Relaxed structures from a DFT study of interstitial Ru in GaAs (F-43m)

They can include metastable forms, forms that only their symmetry keeps from distorting, and reference structures, such as a clean host or a free molecule. Many lattices were held, and may come from another functional. Learned potentials proposed many of the starting structures, and made any amorphous part.

A supercell with the defect (108 As, 108 Ga and 1 Ru atoms, charge +2), relaxed in r2SCAN:
217
Lattice="0 0 -17.0037 17.0042 0 0 0 -17.0043 0" pbc="T T T"
Ga 8.504 -14.168 -16.999
Ga 14.167 -14.168 -17.001
Ga 5.669 -11.332 -17
Ga 17.002 -11.333 -17.001
Ga 2.834 -8.506 -17
Ga 8.504 -8.506 -17
Ga 11.339 -5.67 -17
Ga 17.002 -5.67 -16.999
Ga 2.836 -2.833 -17.001
Ga 14.166 -2.835 -17
Ga 5.667 -0.002 -17.001
Ga 11.34 0 -17
As 1.418 -15.588 -15.585
As 7.084 -15.588 -15.589
As 12.753 -15.587 -15.587
As 4.251 -12.756 -15.587
As 9.92 -12.752 -15.586
As 15.586 -12.752 -15.588
As 1.417 -9.919 -15.587
As 7.085 -9.919 -15.587
As 12.753 -9.919 -15.587
As 4.251 -7.082 -15.587
As 9.92 -7.086 -15.587
As 15.586 -7.085 -15.586
As 1.418 -4.25 -15.589
As 7.085 -4.25 -15.585
As 12.753 -4.251 -15.587
As 4.251 -1.417 -15.587
As 9.916 -1.417 -15.587
As 15.59 -1.417 -15.587
Ga 8.501 -16.999 -14.17
Ga 5.673 -14.171 -14.171
Ga 11.339 -14.168 -14.173
Ga 17.002 -14.167 -14.174
Ga 2.834 -11.332 -14.174
Ga 8.504 -11.333 -14.173
Ga 14.169 -11.335 -14.17
Ga 5.669 -8.506 -14.173
Ga 11.337 -8.503 -14.17
Ga 17.003 -8.505 -14.173
Ga 2.829 -5.667 -14.17
Ga 8.505 -5.67 -14.174
Ga 14.167 -5.67 -14.173
Ga 0.001 -2.839 -14.171
Ga 5.667 -2.833 -14.172
Ga 11.34 -2.835 -14.173
Ga 2.836 -0.001 -14.172
Ga 14.167 0 -14.173
As 9.923 -15.588 -12.757
As 15.579 -15.583 -12.761
As 12.752 -12.752 -12.754
As 1.413 -12.745 -12.761
As 7.084 -12.749 -12.757
As 9.92 -9.919 -12.754
As 15.586 -9.918 -12.754
As 1.417 -7.089 -12.757
As 7.089 -7.093 -12.761
As 12.754 -7.085 -12.754
As 9.927 -4.255 -12.761
As 15.583 -4.25 -12.757
As 4.252 -15.594 -12.749
As 4.251 -9.919 -12.75
As 4.251 -4.243 -12.748
As 1.424 -1.418 -12.749
As 7.078 -1.417 -12.748
As 12.753 -1.417 -12.75
Ga 2.85 -14.143 -11.363
Ga 8.525 -14.148 -11.359
Ga 5.654 -5.695 -11.362
Ga 16.981 -5.691 -11.359
Ga 8.529 -2.819 -11.362
Ga 16.977 -0.016 -11.363
Ga 5.691 -16.98 -11.325
Ga 11.337 -16.999 -11.335
Ga 14.166 -14.167 -11.338
Ga 5.673 -11.335 -11.335
Ga 11.339 -11.333 -11.337
Ga 17.002 -11.331 -11.338
Ga 2.829 -8.503 -11.334
Ga 8.504 -8.507 -11.338
Ga 14.167 -8.505 -11.337
Ga 11.341 -5.67 -11.338
Ga 2.809 -2.857 -11.325
Ga 14.169 -2.839 -11.335
As 1.359 -15.528 -9.977
As 7.147 -4.312 -9.977
As 7.105 -15.566 -9.94
As 12.755 -15.588 -9.918
As 4.252 -12.757 -9.912
As 9.923 -12.749 -9.919
As 15.579 -12.745 -9.923
As 1.418 -9.921 -9.918
As 7.084 -9.917 -9.918
As 12.753 -9.919 -9.919
As 4.25 -7.081 -9.911
As 9.927 -7.093 -9.922
As 15.583 -7.089 -9.918
As 1.396 -4.272 -9.94
As 12.751 -4.25 -9.918
As 4.254 -1.421 -9.884
As 9.915 -1.416 -9.911
As 15.591 -1.418 -9.911
Ga 2.742 -16.912 -8.596
Ga 5.762 -2.929 -8.598
Ga 8.491 -16.981 -8.526
Ga 5.691 -14.182 -8.526
Ga 11.337 -14.171 -8.507
Ga 16.977 -14.143 -8.486
Ga 2.836 -11.334 -8.5
Ga 8.501 -11.336 -8.506
Ga 14.166 -11.332 -8.502
Ga 0.001 -8.503 -8.507
Ga 5.667 -8.505 -8.5
Ga 11.34 -8.506 -8.501
Ga 2.81 -5.657 -8.526
Ga 8.53 -5.697 -8.484
Ga 14.17 -5.667 -8.507
Ga 0.011 -2.858 -8.526
Ga 11.339 -2.833 -8.5
Ga 14.168 -0.001 -8.5
As 4.255 -15.625 -7.081
As 9.915 -15.595 -7.086
As 15.591 -15.595 -7.084
As 1.424 -12.757 -7.084
As 7.077 -12.758 -7.085
As 12.753 -12.756 -7.085
As 4.251 -9.919 -7.085
As 9.916 -9.919 -7.084
As 15.59 -9.919 -7.085
As 1.424 -7.081 -7.085
As 7.078 -7.082 -7.084
As 12.753 -7.082 -7.084
As 4.251 -4.214 -7.085
As 9.916 -4.244 -7.084
As 15.592 -4.243 -7.085
As 1.455 -1.421 -7.082
Ru 4.249 -1.415 -7.089
As 7.048 -1.418 -7.086
As 12.753 -1.417 -7.085
Ga 14.169 -14.171 -5.663
Ga 8.529 -14.144 -5.682
Ga 0.001 -11.335 -5.663
Ga 5.667 -11.334 -5.669
Ga 11.34 -11.332 -5.667
Ga 2.836 -8.505 -5.669
Ga 8.501 -8.504 -5.662
Ga 14.166 -8.506 -5.667
Ga 11.337 -5.667 -5.662
Ga 16.978 -5.695 -5.682
Ga 14.168 -2.833 -5.669
Ga 11.339 -0.002 -5.669
Ga 0.013 -16.982 -5.646
Ga 5.764 -16.91 -5.575
Ga 2.81 -14.183 -5.645
Ga 5.691 -5.656 -5.645
Ga 2.74 -2.928 -5.574
Ga 8.49 -2.858 -5.645
As 12.751 -15.588 -4.252
As 4.251 -12.758 -4.259
As 15.583 -12.749 -4.252
As 1.418 -9.917 -4.252
As 7.084 -9.922 -4.252
As 12.753 -9.919 -4.251
As 4.252 -7.081 -4.258
As 9.923 -7.089 -4.251
As 12.755 -4.25 -4.251
As 4.252 -1.417 -4.291
As 9.915 -1.418 -4.258
As 15.592 -1.417 -4.259
As 1.396 -15.567 -4.231
As 7.147 -15.53 -4.191
As 9.927 -12.745 -4.247
As 15.579 -7.093 -4.247
As 1.359 -4.311 -4.189
As 7.107 -4.273 -4.229
Ga 2.811 -16.982 -2.847
Ga 14.17 -16.999 -2.835
Ga 11.34 -14.168 -2.832
Ga 5.654 -14.145 -2.808
Ga 16.982 -14.148 -2.812
Ga 2.829 -11.336 -2.835
Ga 8.505 -11.332 -2.831
Ga 14.167 -11.333 -2.832
Ga 5.673 -8.503 -2.835
Ga 11.34 -8.506 -2.832
Ga 17.002 -8.507 -2.831
Ga 2.851 -5.696 -2.806
Ga 8.526 -5.692 -2.81
Ga 14.166 -5.671 -2.831
Ga 5.692 -2.858 -2.846
Ga 11.337 -2.839 -2.835
Ga 16.978 -2.82 -2.807
Ga 8.53 -0.017 -2.806
As 4.25 -15.596 -1.422
As 9.927 -15.584 -1.409
As 15.583 -15.588 -1.413
As 12.753 -12.752 -1.416
As 1.417 -12.749 -1.414
As 7.088 -12.746 -1.409
As 4.251 -9.92 -1.421
As 9.92 -9.919 -1.416
As 15.586 -9.92 -1.416
As 1.414 -7.093 -1.409
As 7.085 -7.089 -1.413
As 12.753 -7.086 -1.416
As 9.923 -4.251 -1.413
As 15.579 -4.255 -1.409
As 4.252 -4.244 -1.421
As 1.425 -1.416 -1.421
As 7.078 -1.418 -1.421
As 12.753 -1.417 -1.42
Ga 0.001 -16.999 0.001
Ga 2.829 -14.171 0.001
Ga 11.337 -11.336 0.001
Ga 14.17 -8.503 0.001
Ga 5.674 -5.667 0.001
Ga 8.501 -2.839 0.001
